Relaxed surfaces of SnMn2O6 (P42/mnm)

Miller indices refer to the conventional cell with roughly a = 4.5 Å, c = 8.9 Å. A slab's termination, or an adsorbate's site, needn't be the most stable one. Unless it was free, the lattice is the bulk crystal's, which may come from another functional.

A (110) slab (16 Mn, 48 O and 8 Sn atoms), relaxed in r2SCAN:
72
Lattice="6.387 0 0 0 8.9456 0 0 0 26.433" pbc="T T F"
O 0 2.842 7.136
O 0 6.104 7.136
O 0 0 7.199
Mn 0 1.472 8.27
O 1.964 1.59 8.257
O 4.423 1.59 8.257
Sn 0 4.473 8.287
O 1.964 7.355 8.257
O 4.423 7.355 8.257
Mn 0 7.473 8.27
O 2.061 4.473 8.371
O 4.326 4.473 8.371
Sn 3.193 0 8.494
Mn 3.193 2.995 8.577
Mn 3.193 5.95 8.577
O 0 0 9.525
O 0 2.927 9.689
O 0 6.018 9.689
O 3.193 2.911 10.356
O 3.193 6.035 10.356
O 3.193 0 10.488
Sn 0 0 11.515
Mn 0 2.98 11.522
Mn 0 5.966 11.522
O 1.295 1.575 11.596
O 5.092 1.575 11.596
O 1.165 4.473 11.612
O 5.222 4.473 11.612
O 1.295 7.371 11.596
O 5.092 7.371 11.596
Mn 3.193 1.478 11.676
Sn 3.193 4.473 11.728
Mn 3.193 7.467 11.676
O 3.193 0 12.819
O 3.193 2.863 12.923
O 3.193 6.083 12.923
O 0 2.863 13.51
O 0 6.083 13.51
O 0 0 13.614
Sn 0 4.473 14.705
Mn 0 1.478 14.757
O 1.899 1.575 14.837
O 4.488 1.575 14.837
O 2.028 4.473 14.821
O 4.359 4.473 14.821
O 1.899 7.371 14.837
O 4.488 7.371 14.837
Mn 0 7.467 14.757
Sn 3.193 0 14.918
Mn 3.193 2.98 14.911
Mn 3.193 5.966 14.911
O 0 0 15.945
O 0 2.911 16.077
O 0 6.035 16.077
O 3.193 2.927 16.744
O 3.193 6.018 16.744
O 3.193 0 16.908
Sn 0 0 17.939
Mn 0 2.995 17.856
Mn 0 5.95 17.856
O 1.132 4.473 18.062
Sn 3.193 4.473 18.146
O 5.255 4.473 18.062
Mn 3.193 1.472 18.163
O 1.229 1.59 18.176
O 5.158 1.59 18.176
O 1.229 7.355 18.176
O 5.158 7.355 18.176
Mn 3.193 7.473 18.163
O 3.193 0 19.234
O 3.193 2.842 19.297
O 3.193 6.104 19.297

A (210) slab (24 Mn, 72 O and 12 Sn atoms, net moment 0.8 μB), relaxed in r2SCAN with the first 44 atoms held:
108
Lattice="8.9456 0 0 0 10.0987 0 0 0 27.0156" pbc="T T F"
O 0 1.375 11.305
Sn 0 8.079 11.39
Mn 2.979 8.079 11.39
Mn 5.967 8.079 11.39
O 0 4.685 11.474
O 2.896 4.643 11.6
O 6.05 4.643 11.6
O 4.473 9.173 11.755
O 1.577 9.299 11.797
O 7.368 9.299 11.797
Mn 1.494 1.01 12.4
Sn 4.473 1.01 12.4
Mn 7.451 1.01 12.4
O 1.577 2.819 13.003
O 7.368 2.819 13.003
O 4.473 2.945 13.045
O 2.896 7.476 13.199
O 6.05 7.476 13.199
O 0 7.434 13.325
Sn 0 4.039 13.41
Mn 2.979 4.039 13.41
Mn 5.967 4.039 13.41
O 0 0.645 13.494
O 2.896 0.603 13.62
O 6.05 0.603 13.62
O 4.473 5.134 13.774
O 1.577 5.26 13.816
O 7.368 5.26 13.816
Mn 1.494 7.069 14.419
Sn 4.473 7.069 14.419
Mn 7.451 7.069 14.419
O 1.577 8.878 15.023
O 7.368 8.878 15.023
O 4.473 9.004 15.065
O 2.896 3.436 15.219
O 6.05 3.436 15.219
O 0 3.394 15.345
Sn 0 0 15.429
Mn 2.979 0 15.429
Mn 5.967 0 15.429
O 0 6.704 15.514
O 2.896 6.662 15.64
O 6.05 6.662 15.64
O 4.473 1.094 15.794
O 2.814 9.133 7.192
O 6.139 9.105 7.193
O 8.939 9.355 7.257
Sn 4.476 9.067 8.328
Mn 1.443 9.233 8.336
Mn 7.5 9.224 8.342
O 1.546 0.931 8.694
O 7.38 0.926 8.741
O 4.521 0.96 8.808
O 2.851 5.482 9.209
O 6.118 5.501 9.218
Mn 3.023 2.036 9.344
O 8.937 5.479 9.276
Mn 5.943 2.004 9.447
Sn 0.011 2.068 9.435
O 1.58 3.282 9.531
O 0.001 8.8 9.497
O 4.533 3.151 9.593
O 7.338 3.248 9.559
O 2.909 8.662 9.596
O 6.042 8.651 9.599
Mn 1.472 5.124 10.294
Mn 7.478 5.14 10.309
Sn 4.474 5.088 10.351
O 1.573 6.877 11.012
O 7.376 6.875 11.023
O 6.05 1.413 11.133
O 4.477 7 11.054
O 2.874 1.394 11.208
O 1.568 1.239 15.819
O 7.375 1.239 15.817
Mn 1.486 3.003 16.424
Sn 4.473 3.018 16.393
Mn 7.46 3.004 16.426
O 4.473 4.929 17.125
O 1.58 4.806 17.174
O 7.366 4.806 17.174
O 2.913 9.5 17.21
O 6.032 9.503 17.201
Mn 2.994 6.087 17.334
Mn 5.952 6.087 17.335
O 0.002 9.406 17.336
Sn 0.001 6.078 17.407
O 2.898 2.603 17.635
O 6.047 2.603 17.636
O 0 2.673 17.551
O 4.473 7.102 17.869
O 1.61 7.127 18.003
O 7.337 7.128 18.001
Sn 4.472 9.116 18.506
Mn 1.469 9.103 18.567
Mn 7.481 9.102 18.566
O 1.553 0.767 19.195
O 7.394 0.768 19.193
O 4.472 0.901 19.255
Mn 3.023 2.119 19.375
Mn 5.923 2.119 19.376
Sn 0 2.055 19.494
O 0 8.69 19.563
O 2.83 8.662 19.613
O 6.113 8.665 19.607
O 4.473 3.14 19.788
O 1.657 3.065 20.057
O 7.288 3.065 20.057

A (100) slab (12 Mn, 36 O and 6 Sn atoms), relaxed in r2SCAN:
54
Lattice="4.5163 0 0 0 8.9456 0 0 0 27.3897" pbc="T T F"
O 0.662 1.663 7.066
O 0.663 7.282 7.066
O 0.834 4.473 7.264
Sn 0.037 0 8.013
Mn 0.133 3.027 8.101
Mn 0.133 5.919 8.101
O 3.486 1.551 8.846
O 3.611 4.473 8.784
O 3.486 7.395 8.847
O 1.403 0 9.504
O 1.321 2.899 9.451
O 1.321 6.047 9.451
Mn 2.295 1.474 10.283
Sn 2.33 4.473 10.326
Mn 2.295 7.472 10.283
O 3.132 0 11.077
O 3.234 2.868 11.169
O 3.234 6.078 11.169
O 0.961 1.574 11.691
O 0.961 7.372 11.691
O 0.874 4.473 11.758
Sn 0.033 0 12.571
Mn 0.036 2.971 12.562
Mn 0.036 5.974 12.562
O 3.699 4.473 13.336
O 3.607 1.574 13.452
O 3.607 7.372 13.453
O 1.349 2.899 13.937
O 1.349 6.047 13.937
O 1.441 0 14.054
Mn 2.295 1.502 14.828
Sn 2.291 4.473 14.819
Mn 2.295 7.444 14.828
O 3.132 0 15.632
O 3.219 2.899 15.698
O 3.219 6.047 15.698
O 0.976 1.605 16.221
O 0.976 7.341 16.221
O 0.874 4.473 16.312
Sn 0.072 0 17.064
Mn 0.037 2.999 17.107
Mn 0.037 5.947 17.107
O 3.58 1.574 17.939
O 3.661 4.473 17.885
O 3.58 7.371 17.939
O 1.228 2.922 18.543
O 1.228 6.024 18.543
O 1.353 0 18.606
Mn 2.391 1.446 19.288
Mn 2.391 7.499 19.288
Sn 2.295 4.473 19.377
O 3.092 0 20.126
O 2.921 2.81 20.324
O 2.921 6.136 20.324

A (111) slab (16 Mn, 48 O and 8 Sn atoms), relaxed in r2SCAN with the first 26 atoms held:
72
Lattice="6.387 0 0 3.1935 9.4986 0 0 0 26.5741" pbc="T T F"
Sn 3.193 7.351 11.234
O 6.387 4.192 11.472
Mn 6.387 8.758 11.736
O 4.48 8.837 11.764
O 8.294 8.837 11.764
O 3.193 3.983 12.057
Mn 6.387 0.658 12.235
O 6.387 6.963 12.321
O 1.154 2.065 12.738
Sn 3.193 2.065 12.738
O 5.233 2.065 12.738
Mn 6.387 3.472 13.24
O 3.193 6.665 13.155
O 3.193 0.147 13.419
O 5.101 4.792 13.711
O 7.673 4.792 13.711
Mn 3.193 4.87 13.739
O 3.193 9.437 14.004
Sn 6.387 6.278 14.242
O 3.193 3.118 14.48
Mn 3.193 7.685 14.744
O 5.101 7.763 14.772
O 7.673 7.763 14.772
O 6.387 2.909 15.064
Mn 6.387 9.083 15.243
O 3.193 5.89 15.328
O 3.199 9.04 7.126
O 4.869 7.34 7.345
O 7.889 7.319 7.352
Mn 3.185 7.125 7.869
O 6.388 2.09 7.973
Sn 6.384 8.338 8.219
O 3.198 5.559 8.483
O 1.971 0.492 8.61
O 4.416 0.49 8.603
Mn 6.39 0.478 8.63
O 6.386 5.146 9.112
Mn 3.195 1.719 9.339
O 3.188 8.102 9.342
O 2.057 3.168 9.644
O 4.332 3.168 9.646
Sn 6.389 3.202 9.648
O 6.384 7.74 10.116
Mn 3.195 4.59 10.202
O 6.386 1.265 10.407
O 4.472 5.864 10.725
Mn 6.387 5.896 10.709
O 8.303 5.863 10.723
O 3.195 1.023 10.98
O 2.003 1.005 15.678
Sn 6.333 1.01 15.681
O 4.306 0.983 15.863
O 6.357 5.577 16.175
Mn 3.105 2.37 16.258
O 3.235 8.594 16.395
O 1.931 3.73 16.795
Mn 6.411 3.849 16.807
O 4.44 3.619 16.909
O 6.414 8.303 16.964
Sn 3.291 5.213 17.189
O 6.375 2.1 17.45
Mn 6.517 6.477 17.896
O 8.449 6.568 17.932
O 4.572 6.507 18.074
O 2.668 1.559 18.22
O 6.495 4.732 18.387
Mn 3.387 7.934 18.398
Mn 0.814 1.076 18.68
Sn 6.722 9.265 18.664
O 5.539 0.004 18.917
O 4.703 9.029 19.311
O 6.718 7.414 19.418
